Relaxed structures from a DFT study of Sn substituting for Mo at the (112)[1-10] symmetric tilt grain boundary in C11b MoSi2

They can include metastable forms and reference structures, such as a clean host or a free molecule. Learned potentials proposed many of the starting structures, and made any amorphous part.

A periodic cell (26 Mo, 54 Si and 1 Sn atoms), relaxed in r2SCAN:
81
Lattice="9.6053 0 0 0 9.6053 0 4.8027 4.8027 11.7272" pbc="T T T"
Sn 0 0.005 0.002
Mo 3.223 0.004 0.001
Mo 6.382 0.003 0.002
Mo 3.227 3.231 0.002
Mo 6.378 3.231 0.001
Mo 9.605 3.227 0.002
Mo 0 6.386 0.001
Mo 3.227 6.382 0.002
Mo 6.378 6.382 0.001
Si 4.802 1.616 1.306
Si 1.719 1.724 1.329
Si 7.884 1.724 1.329
Si 1.613 4.806 1.306
Si 4.803 4.806 1.308
Si 7.992 4.807 1.306
Si 1.719 7.889 1.329
Si 7.886 7.89 1.328
Si 4.802 7.996 1.305
Si 3.226 3.23 2.648
Si 6.378 3.231 2.648
Si 9.605 3.216 2.622
Si 3.226 6.382 2.647
Si 6.378 6.383 2.648
Si 9.605 6.398 2.622
Si 3.211 9.609 2.622
Si 6.393 9.609 2.622
Si 9.605 9.608 2.73
Mo 1.608 1.611 3.898
Mo 4.802 1.606 3.917
Mo 7.997 1.611 3.899
Mo 4.803 4.806 3.928
Mo 8.002 4.806 3.917
Mo 11.208 4.806 3.918
Mo 1.608 8.001 3.898
Mo 4.802 8.006 3.918
Mo 7.997 8.001 3.899
Si 3.196 3.2 5.214
Si 6.409 3.2 5.214
Si 9.605 3.208 5.199
Si 3.196 6.412 5.214
Si 6.408 6.412 5.214
Si 9.605 6.403 5.199
Si 3.205 9.608 5.199
Si 6.4 9.608 5.199
Si 9.606 9.608 5.216
Si 4.802 4.806 6.514
Si 8.007 4.806 6.532
Si 11.202 4.806 6.532
Si 4.802 8.012 6.532
Si 7.999 8.002 6.516
Si 11.211 8.002 6.516
Si 4.802 11.207 6.532
Si 7.999 11.215 6.516
Si 11.211 11.215 6.516
Mo 9.605 3.203 7.813
Mo 6.41 6.414 7.832
Mo 9.605 6.409 7.812
Mo 12.8 6.414 7.832
Mo 3.2 9.608 7.812
Mo 6.405 9.608 7.813
Mo 9.605 9.609 7.802
Mo 6.41 12.804 7.831
Mo 12.8 12.803 7.831
Si 4.802 4.806 9
Si 8.014 4.806 9.108
Si 11.196 4.806 9.108
Si 4.803 8.017 9.108
Si 8.029 8.032 9.082
Si 11.181 8.033 9.083
Si 4.803 11.199 9.108
Si 8.03 11.184 9.082
Si 11.182 11.185 9.082
Si 9.605 6.419 10.424
Si 6.523 6.526 10.401
Si 12.688 6.526 10.401
Si 6.415 9.608 10.424
Si 9.605 9.61 10.422
Si 12.795 9.609 10.424
Si 6.522 12.691 10.402
Si 12.689 12.692 10.402
Si 9.606 12.799 10.424

A periodic cell (55 Mo, 112 Si and 1 Sn atoms), relaxed in r2SCAN with the first 20 atoms held:
168
Lattice="9.056 0 0 4.528 9.0347 0 0 0 28.2001" pbc="T T T"
Mo 1.132 0.516 0
Mo 5.66 0.516 0
Mo 5.66 5.033 0
Mo 10.188 5.033 0
Si 3.396 4.014 1.13
Si 7.924 4.014 1.13
Si 7.924 8.532 1.13
Si 12.452 8.532 1.13
Si 5.66 2.734 1.343
Si 10.188 2.734 1.343
Si 5.66 7.251 1.343
Si 10.188 7.251 1.343
Si 5.66 2.734 26.857
Si 10.188 2.734 26.857
Si 5.66 7.251 26.857
Si 10.188 7.251 26.857
Si 3.396 4.014 27.07
Si 7.924 4.014 27.07
Si 7.924 8.532 27.07
Si 12.452 8.532 27.07
Mo 3.396 1.693 2.191
Mo 7.924 1.693 2.192
Mo 3.396 6.21 2.191
Mo 7.924 6.21 2.191
Si 1.131 0.557 2.732
Si 5.66 0.557 2.732
Si 5.66 5.075 2.732
Si 10.188 5.075 2.732
Si 3.396 3.956 3.542
Si 7.924 3.955 3.544
Si 7.924 8.472 3.543
Si 12.451 8.473 3.544
Mo 5.659 2.82 4.074
Mo 10.188 2.82 4.074
Mo 5.66 7.337 4.074
Mo 10.188 7.337 4.074
Si 3.395 1.699 4.721
Si 7.923 1.701 4.726
Si 3.395 6.219 4.723
Si 7.923 6.217 4.725
Si 1.13 0.55 5.39
Si 5.66 0.55 5.39
Si 5.66 5.068 5.388
Si 10.186 5.068 5.388
Mo 3.395 3.953 6.062
Mo 7.923 3.953 6.067
Mo 7.923 8.469 6.064
Mo 12.451 8.471 6.066
Si 5.66 2.831 6.676
Si 10.186 2.831 6.676
Si 5.659 7.35 6.677
Si 10.187 7.35 6.677
Si 3.395 1.676 7.353
Si 7.923 1.685 7.374
Si 3.395 6.206 7.359
Si 7.923 6.2 7.366
Mo 1.131 0.563 7.984
Mo 5.658 0.563 7.984
Mo 5.659 5.082 7.98
Mo 10.187 5.082 7.98
Si 3.395 3.966 8.632
Si 7.923 8.478 8.649
Si 7.923 3.969 8.659
Si 12.451 8.486 8.661
Si 5.662 2.815 9.314
Si 10.184 2.815 9.314
Si 5.66 7.334 9.322
Si 10.185 7.334 9.322
Mo 3.395 1.683 9.963
Mo 7.923 1.696 9.98
Mo 3.395 6.21 9.96
Mo 7.923 6.219 9.972
Si 1.124 0.553 10.524
Si 5.666 0.553 10.524
Si 5.666 5.078 10.525
Si 10.18 5.078 10.525
Si 3.395 3.943 11.184
Si 7.923 3.965 11.319
Si 7.923 8.449 11.301
Si 12.451 8.491 11.34
Mo 5.674 2.819 11.834
Mo 10.171 2.819 11.834
Mo 5.665 7.341 11.864
Mo 10.18 7.341 11.865
Si 3.394 1.679 12.559
Si 3.395 6.343 12.631
Si 7.923 1.77 12.748
Si 7.922 6.31 12.737
Si 1.123 0.517 12.968
Si 5.666 0.517 12.968
Si 5.772 5.038 12.98
Si 10.071 5.038 12.98
Sn 3.392 3.876 14.1
Mo 7.922 3.963 14.1
Mo 7.922 8.531 14.1
Mo 12.45 8.507 14.1
Si 1.123 0.517 15.232
Si 5.666 0.517 15.232
Si 5.772 5.038 15.22
Si 10.071 5.038 15.22
Si 7.923 1.77 15.452
Si 7.922 6.31 15.464
Si 3.394 1.679 15.64
Si 3.395 6.343 15.569
Mo 5.665 7.341 16.336
Mo 10.18 7.341 16.335
Mo 5.674 2.819 16.366
Mo 10.171 2.819 16.366
Si 7.923 3.965 16.881
Si 7.923 8.449 16.899
Si 12.451 8.491 16.861
Si 3.395 3.943 17.016
Si 1.124 0.553 17.676
Si 5.665 0.553 17.676
Si 5.666 5.078 17.675
Si 10.18 5.078 17.675
Mo 3.395 1.683 18.236
Mo 7.923 1.696 18.22
Mo 3.395 6.21 18.24
Mo 7.923 6.219 18.228
Si 5.662 2.815 18.887
Si 10.184 2.815 18.887
Si 5.66 7.334 18.878
Si 10.185 7.334 18.878
Si 7.923 3.969 19.541
Si 12.451 8.486 19.54
Si 3.395 3.966 19.568
Si 7.923 8.478 19.551
Mo 1.131 0.563 20.216
Mo 5.658 0.563 20.216
Mo 5.659 5.082 20.22
Mo 10.187 5.082 20.22
Si 3.395 1.676 20.847
Si 7.923 1.685 20.826
Si 3.395 6.206 20.841
Si 7.923 6.2 20.834
Si 5.66 2.831 21.524
Si 10.186 2.831 21.524
Si 5.659 7.35 21.523
Si 10.187 7.35 21.523
Mo 3.395 3.953 22.138
Mo 7.923 3.953 22.133
Mo 7.923 8.47 22.136
Mo 12.451 8.471 22.134
Si 1.13 0.55 22.81
Si 5.66 0.55 22.81
Si 5.66 5.068 22.812
Si 10.186 5.068 22.812
Si 3.395 1.7 23.479
Si 7.923 1.701 23.474
Si 3.395 6.219 23.477
Si 7.923 6.217 23.475
Mo 5.659 2.82 24.126
Mo 10.188 2.82 24.126
Mo 5.66 7.337 24.126
Mo 10.188 7.337 24.126
Si 3.396 3.956 24.659
Si 7.924 3.955 24.656
Si 7.923 8.472 24.657
Si 12.451 8.473 24.656
Si 1.131 0.557 25.468
Si 5.66 0.557 25.468
Si 5.66 5.075 25.468
Si 10.188 5.075 25.468
Mo 3.396 1.693 26.009
Mo 7.924 1.693 26.008
Mo 3.396 6.21 26.01
Mo 7.924 6.21 26.009

A periodic cell (55 Mo, 112 Si and 1 Sn atoms), relaxed in r2SCAN with the first 20 atoms held:
168
Lattice="9.056 0 0 4.528 9.0347 0 0 0 28.2001" pbc="T T T"
Mo 1.132 0.516 0
Mo 5.66 0.516 0
Mo 5.66 5.033 0
Mo 10.188 5.033 0
Si 3.396 4.014 1.13
Si 7.924 4.014 1.13
Si 7.924 8.532 1.13
Si 12.452 8.532 1.13
Si 5.66 2.734 1.343
Si 10.188 2.734 1.343
Si 5.66 7.251 1.343
Si 10.188 7.251 1.343
Si 5.66 2.734 26.857
Si 10.188 2.734 26.857
Si 5.66 7.251 26.857
Si 10.188 7.251 26.857
Si 3.396 4.014 27.07
Si 7.924 4.014 27.07
Si 7.924 8.532 27.07
Si 12.452 8.532 27.07
Mo 3.395 1.692 2.201
Mo 7.924 1.692 2.201
Mo 3.396 6.208 2.2
Mo 7.923 6.208 2.2
Si 1.132 0.558 2.74
Si 5.66 0.557 2.739
Si 5.66 5.076 2.738
Si 10.188 5.076 2.741
Si 3.395 3.956 3.551
Si 7.924 3.956 3.551
Si 7.923 8.472 3.551
Si 12.452 8.472 3.551
Mo 5.659 2.821 4.089
Mo 10.187 2.82 4.093
Mo 5.659 7.34 4.088
Mo 10.187 7.338 4.088
Si 3.394 1.701 4.735
Si 7.924 1.701 4.735
Si 3.393 6.22 4.735
Si 7.925 6.22 4.735
Si 1.131 0.552 5.404
Si 5.659 0.551 5.402
Si 5.659 5.069 5.397
Si 10.187 5.066 5.408
Mo 3.395 3.956 6.082
Mo 7.924 3.956 6.083
Mo 7.929 8.472 6.085
Mo 12.445 8.472 6.085
Si 5.659 2.836 6.688
Si 10.187 2.836 6.712
Si 10.187 7.348 6.693
Si 5.659 7.356 6.688
Si 3.389 1.685 7.377
Si 7.929 1.685 7.377
Si 3.399 6.202 7.38
Si 7.919 6.202 7.38
Mo 1.131 0.564 8.002
Mo 5.659 0.573 8.021
Mo 5.659 5.088 7.996
Mo 10.187 5.075 8.031
Si 3.395 3.963 8.667
Si 7.923 3.963 8.667
Si 7.916 8.48 8.669
Si 12.458 8.481 8.669
Si 5.659 2.825 9.329
Si 5.659 7.348 9.327
Si 10.187 7.323 9.338
Si 10.186 2.803 9.397
Mo 3.386 1.701 10.008
Mo 7.931 1.701 10.008
Mo 3.386 6.204 9.997
Mo 7.931 6.204 9.996
Si 5.659 0.564 10.537
Si 5.659 5.062 10.52
Si 1.13 0.608 10.56
Si 10.187 5.068 10.575
Si 3.401 3.942 11.314
Si 7.916 3.941 11.313
Si 7.913 8.473 11.318
Si 12.459 8.473 11.319
Mo 5.658 7.297 11.827
Mo 5.658 2.825 11.865
Mo 10.186 7.373 11.862
Si 3.554 1.733 12.692
Si 7.764 1.735 12.692
Si 3.419 6.302 12.743
Si 7.891 6.305 12.742
Si 5.658 5.024 12.95
Si 1.13 0.266 13.032
Si 5.659 0.473 12.987
Si 10.171 5.258 13.015
Sn 10.189 2.755 13.415
Mo 3.501 4.005 14.088
Mo 7.818 4.006 14.082
Mo 7.947 8.539 14.089
Mo 12.425 8.538 14.091
Si 5.66 5.032 15.239
Si 10.204 5.114 15.229
Si 1.131 0.509 15.265
Si 5.659 0.498 15.258
Si 3.416 6.315 15.449
Si 7.908 6.314 15.448
Si 3.454 1.767 15.492
Si 7.865 1.768 15.492
Mo 10.187 2.839 16.249
Mo 5.659 2.827 16.32
Mo 5.659 7.349 16.325
Mo 10.188 7.352 16.333
Si 3.402 3.97 16.859
Si 7.918 3.971 16.856
Si 7.923 8.475 16.864
Si 12.451 8.475 16.865
Si 1.131 0.567 17.678
Si 5.659 0.564 17.678
Si 5.66 5.089 17.667
Si 10.185 5.088 17.663
Mo 3.386 1.711 18.193
Mo 7.933 1.711 18.192
Mo 3.393 6.219 18.2
Mo 7.925 6.22 18.199
Si 5.659 2.824 18.863
Si 10.187 2.819 18.873
Si 5.659 7.338 18.861
Si 10.187 7.339 18.866
Si 3.397 3.974 19.523
Si 7.921 3.974 19.523
Si 7.923 8.49 19.526
Si 12.452 8.49 19.526
Mo 1.131 0.572 20.195
Mo 5.659 0.573 20.193
Mo 5.66 5.087 20.195
Mo 10.187 5.086 20.19
Si 3.396 1.689 20.818
Si 7.923 1.689 20.818
Si 3.396 6.205 20.816
Si 7.923 6.205 20.815
Si 5.66 2.838 21.509
Si 10.188 2.838 21.509
Si 5.66 7.354 21.509
Si 10.188 7.354 21.509
Mo 3.395 3.958 22.116
Mo 7.924 3.958 22.116
Mo 7.924 8.475 22.116
Mo 12.451 8.475 22.116
Si 1.132 0.553 22.798
Si 5.66 0.553 22.799
Si 5.66 5.071 22.798
Si 10.188 5.07 22.797
Si 3.396 1.704 23.464
Si 7.924 1.704 23.464
Si 3.396 6.221 23.464
Si 7.924 6.221 23.464
Mo 5.66 2.823 24.112
Mo 10.188 2.823 24.112
Mo 5.66 7.34 24.112
Mo 10.188 7.34 24.113
Si 3.396 3.958 24.648
Si 7.924 3.958 24.648
Si 7.924 8.475 24.648
Si 12.452 8.475 24.648
Si 1.132 0.559 25.46
Si 5.66 0.559 25.46
Si 5.66 5.077 25.46
Si 10.188 5.076 25.46
Mo 3.396 1.693 26
Mo 7.924 1.693 26
Mo 3.396 6.21 26
Mo 7.924 6.21 26

A slab (55 Mo, 112 Si and 1 Sn atoms), relaxed in r2SCAN with the first 20 atoms held:
168
Lattice="9.056 0 0 4.528 9.0347 0 0 0 40.27" pbc="T T F"
Si 5.659 2.78 17.809
Si 10.187 2.78 17.809
Si 5.659 7.297 17.809
Si 10.187 7.297 17.809
Si 3.395 4.061 18.023
Si 7.923 4.061 18.023
Si 7.923 8.578 18.023
Si 12.451 8.578 18.023
Mo 1.131 0.563 19.155
Mo 5.659 0.563 19.155
Mo 5.659 5.081 19.155
Mo 10.187 5.081 19.155
Si 3.395 4.065 20.284
Si 7.923 4.065 20.284
Si 7.923 8.582 20.284
Si 12.451 8.582 20.284
Si 5.659 2.782 20.499
Si 10.187 2.782 20.499
Si 5.659 7.3 20.499
Si 10.187 7.3 20.499
Si 3.394 2.139 6.499
Si 7.922 2.139 6.499
Si 3.394 6.656 6.499
Si 7.922 6.656 6.499
Mo 5.659 2.81 7.293
Mo 10.187 2.81 7.293
Mo 5.659 7.327 7.293
Mo 10.187 7.327 7.293
Si 3.395 3.994 7.931
Si 7.923 3.994 7.931
Si 7.923 8.511 7.931
Si 12.451 8.511 7.931
Si 1.131 0.598 8.425
Si 5.659 0.598 8.425
Si 5.659 5.115 8.425
Si 10.187 5.115 8.425
Mo 3.395 1.732 9.191
Mo 7.923 1.732 9.191
Mo 3.395 6.25 9.191
Mo 7.923 6.25 9.191
Si 5.659 2.847 9.805
Si 10.187 2.847 9.805
Si 5.659 7.364 9.805
Si 10.187 7.364 9.805
Si 3.395 3.994 10.471
Si 7.923 3.994 10.471
Si 7.923 8.511 10.471
Si 12.451 8.511 10.471
Mo 1.131 0.602 11.132
Mo 5.659 0.602 11.132
Mo 5.659 5.119 11.132
Mo 10.187 5.119 11.132
Si 3.395 1.726 11.763
Si 7.923 1.726 11.763
Si 3.395 6.243 11.763
Si 7.923 6.243 11.763
Si 5.659 2.869 12.448
Si 10.187 2.869 12.448
Si 5.659 7.386 12.448
Si 10.187 7.386 12.448
Mo 3.395 3.997 13.074
Mo 7.923 3.997 13.074
Mo 7.923 8.515 13.074
Mo 12.451 8.515 13.074
Si 1.131 0.598 13.729
Si 5.659 0.598 13.729
Si 5.659 5.116 13.729
Si 10.187 5.116 13.729
Si 3.395 1.744 14.412
Si 7.923 1.744 14.412
Si 3.395 6.261 14.412
Si 7.923 6.261 14.412
Mo 5.659 2.867 15.065
Mo 10.187 2.867 15.065
Mo 5.659 7.384 15.065
Mo 10.187 7.384 15.065
Si 3.395 4.002 15.598
Si 7.923 4.002 15.598
Si 7.923 8.519 15.598
Si 12.451 8.519 15.598
Si 1.131 0.605 16.401
Si 5.659 0.605 16.401
Si 5.659 5.123 16.401
Si 10.187 5.123 16.401
Mo 3.395 1.738 16.956
Mo 7.923 1.738 16.956
Mo 3.395 6.256 16.956
Mo 7.923 6.256 16.956
Mo 3.395 1.742 21.358
Mo 7.923 1.742 21.357
Mo 3.395 6.259 21.358
Mo 7.923 6.259 21.357
Si 1.131 0.607 21.901
Si 5.659 0.607 21.901
Si 5.659 5.124 21.902
Si 10.187 5.124 21.902
Si 3.395 4.004 22.71
Si 7.923 4.004 22.708
Si 7.923 8.522 22.709
Si 12.451 8.521 22.709
Mo 5.659 7.387 23.249
Mo 10.187 7.387 23.249
Mo 5.659 2.87 23.25
Mo 10.187 2.87 23.25
Si 3.395 1.75 23.896
Si 7.923 1.749 23.894
Si 3.395 6.266 23.897
Si 7.923 6.266 23.893
Si 1.131 0.603 24.573
Si 5.659 0.603 24.573
Si 5.658 5.118 24.577
Si 10.187 5.118 24.576
Mo 3.395 4.003 25.246
Mo 7.923 4.002 25.241
Mo 7.923 8.521 25.24
Mo 12.451 8.519 25.241
Si 5.658 2.883 25.864
Si 10.187 2.883 25.864
Si 5.657 7.401 25.858
Si 10.188 7.401 25.858
Si 3.394 1.732 26.542
Si 7.922 1.731 26.531
Si 3.394 6.247 26.547
Si 7.922 6.247 26.529
Mo 1.127 0.62 27.183
Mo 5.662 0.619 27.183
Mo 5.66 5.128 27.186
Mo 10.185 5.128 27.186
Si 3.394 4.015 27.835
Si 7.922 4.01 27.825
Si 7.922 8.531 27.825
Si 12.45 8.53 27.831
Si 5.656 2.867 28.535
Si 10.189 2.867 28.535
Si 5.655 7.375 28.481
Si 10.189 7.375 28.481
Mo 7.922 1.754 29.141
Mo 3.394 6.25 29.146
Mo 7.922 6.251 29.114
Mo 3.394 1.74 29.151
Si 1.134 0.628 29.799
Si 5.654 0.628 29.799
Si 5.648 5.147 29.835
Si 10.197 5.147 29.835
Si 3.394 3.982 30.416
Si 7.923 4.012 30.438
Si 7.922 8.473 30.437
Si 12.45 8.523 30.462
Mo 5.634 7.398 31.042
Mo 10.21 7.398 31.041
Mo 5.619 2.88 31.159
Mo 10.225 2.88 31.159
Si 7.922 1.753 31.64
Si 3.395 1.639 31.743
Si 7.922 6.266 31.722
Si 3.395 6.378 31.824
Si 1.257 0.49 32.421
Si 5.531 0.49 32.421
Si 5.759 5.209 32.504
Si 10.086 5.208 32.503
Mo 7.922 4.036 32.915
Mo 7.922 8.351 32.958
Mo 12.448 8.627 32.993
Sn 3.395 3.941 33.36
Si 5.586 7.38 33.692
Si 10.255 7.378 33.69
Si 6.675 2.035 33.769
Si 9.166 2.032 33.77

A slab (56 Mo and 112 Si atoms), relaxed in r2SCAN with the first 20 atoms held:
168
Lattice="9.056 0 0 4.528 9.0347 0 0 0 40.27" pbc="T T F"
Si 5.659 2.78 17.809
Si 10.187 2.78 17.809
Si 5.659 7.297 17.809
Si 10.187 7.297 17.809
Si 3.395 4.061 18.023
Si 7.923 4.061 18.023
Si 7.923 8.578 18.023
Si 12.451 8.578 18.023
Mo 1.131 0.563 19.155
Mo 5.659 0.563 19.155
Mo 5.659 5.081 19.155
Mo 10.187 5.081 19.155
Si 3.395 4.065 20.284
Si 7.923 4.065 20.284
Si 7.923 8.582 20.284
Si 12.451 8.582 20.284
Si 5.659 2.782 20.499
Si 10.187 2.782 20.499
Si 5.659 7.3 20.499
Si 10.187 7.3 20.499
Si 3.394 2.141 6.498
Si 7.922 2.141 6.498
Si 3.394 6.657 6.499
Si 7.922 6.657 6.499
Mo 5.658 2.811 7.292
Mo 10.186 2.811 7.292
Mo 5.658 7.328 7.292
Mo 10.186 7.328 7.292
Si 3.394 3.995 7.931
Si 7.922 3.995 7.931
Si 7.922 8.512 7.931
Si 12.45 8.512 7.931
Si 1.13 0.599 8.425
Si 5.658 0.599 8.425
Si 5.658 5.116 8.425
Si 10.186 5.116 8.425
Mo 3.394 1.733 9.191
Mo 7.922 1.733 9.191
Mo 3.394 6.251 9.191
Mo 7.922 6.251 9.191
Si 5.658 2.847 9.805
Si 10.186 2.847 9.805
Si 5.658 7.365 9.805
Si 10.186 7.365 9.805
Si 3.394 3.995 10.471
Si 7.922 3.995 10.471
Si 7.922 8.512 10.471
Si 12.45 8.512 10.471
Mo 1.13 0.602 11.131
Mo 5.658 0.602 11.131
Mo 5.658 5.12 11.131
Mo 10.186 5.12 11.131
Si 3.394 1.726 11.763
Si 7.922 1.726 11.763
Si 3.394 6.244 11.763
Si 7.922 6.244 11.763
Si 5.658 2.869 12.448
Si 10.186 2.869 12.448
Si 5.658 7.386 12.448
Si 10.186 7.386 12.448
Mo 3.394 3.998 13.074
Mo 7.922 3.998 13.074
Mo 7.922 8.515 13.074
Mo 12.45 8.515 13.074
Si 1.13 0.599 13.729
Si 5.658 0.599 13.729
Si 5.658 5.116 13.729
Si 10.186 5.116 13.729
Si 3.394 1.744 14.412
Si 7.922 1.744 14.412
Si 3.394 6.261 14.412
Si 7.922 6.261 14.412
Mo 5.658 2.867 15.065
Mo 10.186 2.867 15.065
Mo 5.658 7.385 15.065
Mo 10.186 7.385 15.065
Si 3.395 4.002 15.598
Si 7.923 4.002 15.598
Si 7.923 8.519 15.598
Si 12.451 8.519 15.598
Si 1.131 0.605 16.401
Si 5.659 0.605 16.401
Si 5.659 5.123 16.401
Si 10.187 5.123 16.401
Mo 3.395 1.739 16.956
Mo 7.923 1.739 16.956
Mo 3.395 6.256 16.955
Mo 7.923 6.256 16.955
Mo 3.395 1.742 21.356
Mo 7.923 1.742 21.355
Mo 3.395 6.259 21.355
Mo 7.923 6.26 21.355
Si 1.131 0.607 21.902
Si 5.659 0.607 21.902
Si 5.659 5.124 21.903
Si 10.187 5.124 21.903
Si 3.395 4.004 22.71
Si 7.923 4.005 22.708
Si 7.923 8.523 22.709
Si 12.451 8.521 22.708
Mo 5.658 2.87 23.247
Mo 10.187 2.87 23.247
Mo 5.658 7.387 23.246
Mo 10.187 7.387 23.246
Si 3.395 1.749 23.899
Si 7.923 1.748 23.893
Si 3.395 6.264 23.896
Si 7.923 6.266 23.894
Si 1.131 0.603 24.572
Si 5.658 0.603 24.572
Si 5.658 5.118 24.576
Si 10.187 5.118 24.576
Mo 3.394 4.002 25.243
Mo 7.922 4.002 25.235
Mo 7.922 8.521 25.238
Mo 12.45 8.519 25.237
Si 5.657 2.881 25.866
Si 10.188 2.881 25.866
Si 5.658 7.398 25.858
Si 10.186 7.398 25.858
Si 7.922 1.73 26.526
Si 3.394 6.246 26.547
Si 7.922 6.248 26.534
Si 3.394 1.735 26.552
Mo 1.132 0.617 27.176
Mo 5.656 0.617 27.176
Mo 5.66 5.126 27.18
Mo 10.184 5.126 27.18
Si 3.394 4.008 27.849
Si 7.922 4.008 27.828
Si 7.922 8.532 27.836
Si 12.45 8.522 27.83
Si 5.656 2.863 28.53
Si 10.188 2.863 28.529
Si 5.653 7.37 28.484
Si 10.191 7.37 28.485
Mo 7.922 1.739 29.109
Mo 3.394 6.244 29.126
Mo 7.922 6.252 29.12
Mo 3.394 1.744 29.166
Si 1.133 0.621 29.789
Si 5.656 0.622 29.789
Si 5.648 5.139 29.823
Si 10.195 5.139 29.824
Si 7.922 4.011 30.448
Si 3.394 4.003 30.502
Si 7.922 8.502 30.46
Si 12.45 8.491 30.454
Mo 5.643 7.395 31.045
Mo 10.2 7.395 31.046
Mo 5.675 2.864 31.125
Mo 10.168 2.865 31.125
Si 7.923 1.734 31.596
Si 7.921 6.254 31.733
Si 3.394 1.777 31.879
Si 3.393 6.301 31.873
Si 1.274 0.498 32.376
Si 5.512 0.498 32.377
Si 5.615 5.126 32.468
Si 10.226 5.127 32.47
Mo 3.393 4.043 32.977
Mo 7.921 4.06 32.957
Mo 7.922 8.347 32.98
Mo 12.45 8.616 32.983
Si 5.588 7.377 33.644
Si 10.255 7.379 33.646
Si 6.692 2.018 33.721
Si 9.171 2.032 33.718

A slab (55 Mo, 112 Si and 1 Sn atoms), relaxed in r2SCAN with the first 20 atoms held:
168
Lattice="9.056 0 0 4.528 9.0347 0 0 0 40.27" pbc="T T F"
Si 5.659 2.78 17.809
Si 10.187 2.78 17.809
Si 5.659 7.297 17.809
Si 10.187 7.297 17.809
Si 3.395 4.061 18.023
Si 7.923 4.061 18.023
Si 7.923 8.578 18.023
Si 12.451 8.578 18.023
Mo 1.131 0.563 19.155
Mo 5.659 0.563 19.155
Mo 5.659 5.081 19.155
Mo 10.187 5.081 19.155
Si 3.395 4.065 20.284
Si 7.923 4.065 20.284
Si 7.923 8.582 20.284
Si 12.451 8.582 20.284
Si 5.659 2.782 20.499
Si 10.187 2.782 20.499
Si 5.659 7.3 20.499
Si 10.187 7.3 20.499
Sn 5.661 5.094 5.501
Si 3.394 2.079 6.53
Si 7.923 2.08 6.529
Si 3.376 6.481 6.574
Si 7.941 6.478 6.575
Mo 5.659 2.833 7.262
Mo 10.187 2.802 7.295
Mo 10.186 7.329 7.292
Mo 5.658 7.358 7.326
Si 3.384 4.014 7.883
Si 7.933 4.015 7.881
Si 7.91 8.485 7.891
Si 12.463 8.486 7.892
Si 1.131 0.606 8.448
Si 5.658 0.58 8.425
Si 10.187 5.115 8.441
Si 5.658 5.124 8.454
Mo 3.401 1.733 9.184
Mo 7.915 1.734 9.184
Mo 3.403 6.245 9.191
Mo 7.914 6.245 9.191
Si 5.659 2.849 9.793
Si 10.186 2.846 9.809
Si 5.658 7.368 9.831
Si 10.187 7.367 9.799
Si 3.397 3.99 10.463
Si 7.92 3.99 10.463
Si 7.929 8.522 10.461
Si 12.444 8.522 10.462
Mo 1.131 0.604 11.133
Mo 5.659 0.597 11.134
Mo 5.659 5.119 11.138
Mo 10.187 5.121 11.128
Si 3.397 1.722 11.761
Si 7.92 1.722 11.761
Si 3.395 6.241 11.768
Si 7.923 6.241 11.768
Si 5.659 2.869 12.445
Si 10.187 2.868 12.45
Si 10.187 7.389 12.446
Si 5.659 7.387 12.452
Mo 3.394 3.996 13.073
Mo 7.923 3.996 13.073
Mo 7.921 8.513 13.075
Mo 12.452 8.513 13.075
Si 1.131 0.598 13.731
Si 5.659 0.598 13.726
Si 5.659 5.114 13.731
Si 10.187 5.115 13.728
Si 3.395 1.743 14.412
Si 7.922 1.743 14.412
Si 3.395 6.261 14.412
Si 7.923 6.261 14.412
Mo 5.659 2.866 15.065
Mo 10.187 2.865 15.065
Mo 5.659 7.383 15.068
Mo 10.187 7.384 15.065
Si 3.395 4.001 15.598
Si 7.923 4.001 15.598
Si 7.923 8.518 15.598
Si 12.45 8.518 15.598
Si 1.131 0.605 16.403
Si 5.659 0.604 16.402
Si 5.659 5.122 16.402
Si 10.187 5.122 16.401
Mo 3.395 1.738 16.956
Mo 7.923 1.738 16.956
Mo 3.394 6.256 16.956
Mo 7.923 6.256 16.956
Mo 3.395 1.741 21.354
Mo 7.923 1.741 21.355
Mo 3.395 6.259 21.356
Mo 7.923 6.259 21.355
Si 1.13 0.606 21.903
Si 5.659 0.606 21.903
Si 5.659 5.124 21.902
Si 10.187 5.124 21.902
Si 3.395 4.004 22.71
Si 7.923 4.003 22.709
Si 7.923 8.521 22.708
Si 12.451 8.52 22.711
Mo 5.659 2.868 23.245
Mo 10.186 2.868 23.245
Mo 5.659 7.385 23.245
Mo 10.186 7.385 23.245
Si 3.394 1.748 23.893
Si 7.922 1.747 23.898
Si 3.394 6.266 23.9
Si 7.922 6.264 23.896
Si 1.129 0.599 24.575
Si 5.659 0.599 24.575
Si 5.658 5.118 24.572
Si 10.187 5.117 24.572
Mo 3.394 4.002 25.24
Mo 7.922 4 25.24
Mo 7.922 8.516 25.236
Mo 12.45 8.516 25.24
Si 5.658 2.878 25.858
Si 10.187 2.878 25.858
Si 5.656 7.397 25.862
Si 10.189 7.397 25.862
Si 3.394 1.727 26.533
Si 7.922 6.248 26.538
Si 7.922 1.73 26.554
Si 3.394 6.247 26.553
Mo 1.12 0.606 27.174
Mo 5.668 0.607 27.174
Mo 5.657 5.13 27.176
Mo 10.187 5.13 27.176
Si 7.922 4.005 27.835
Si 7.922 8.527 27.833
Si 12.45 8.527 27.85
Si 3.394 4.011 27.856
Si 5.648 2.855 28.49
Si 10.196 2.855 28.49
Si 5.656 7.377 28.505
Si 10.188 7.377 28.505
Mo 3.394 1.723 29.1
Mo 7.922 6.252 29.129
Mo 7.922 1.75 29.17
Mo 3.394 6.253 29.178
Si 1.126 0.605 29.805
Si 5.662 0.605 29.805
Si 5.661 5.137 29.79
Si 10.183 5.137 29.79
Si 7.922 8.484 30.45
Si 3.394 3.977 30.519
Si 7.922 3.995 30.461
Si 12.45 8.512 30.503
Mo 5.616 2.862 31.066
Mo 10.228 2.862 31.066
Mo 5.649 7.379 31.078
Mo 10.195 7.379 31.078
Si 3.394 1.678 31.657
Si 7.922 6.281 31.816
Si 7.922 1.78 31.897
Si 3.395 6.274 31.897
Si 5.612 5.066 32.33
Si 10.233 5.065 32.33
Si 1.165 0.669 32.422
Si 5.624 0.669 32.421
Mo 7.922 4.029 32.956
Mo 7.922 8.468 32.958
Mo 12.451 8.508 32.994
Si 5.825 3.001 33.651
Si 10.019 3.002 33.651
Si 5.659 7.778 33.758
Si 10.186 7.777 33.757
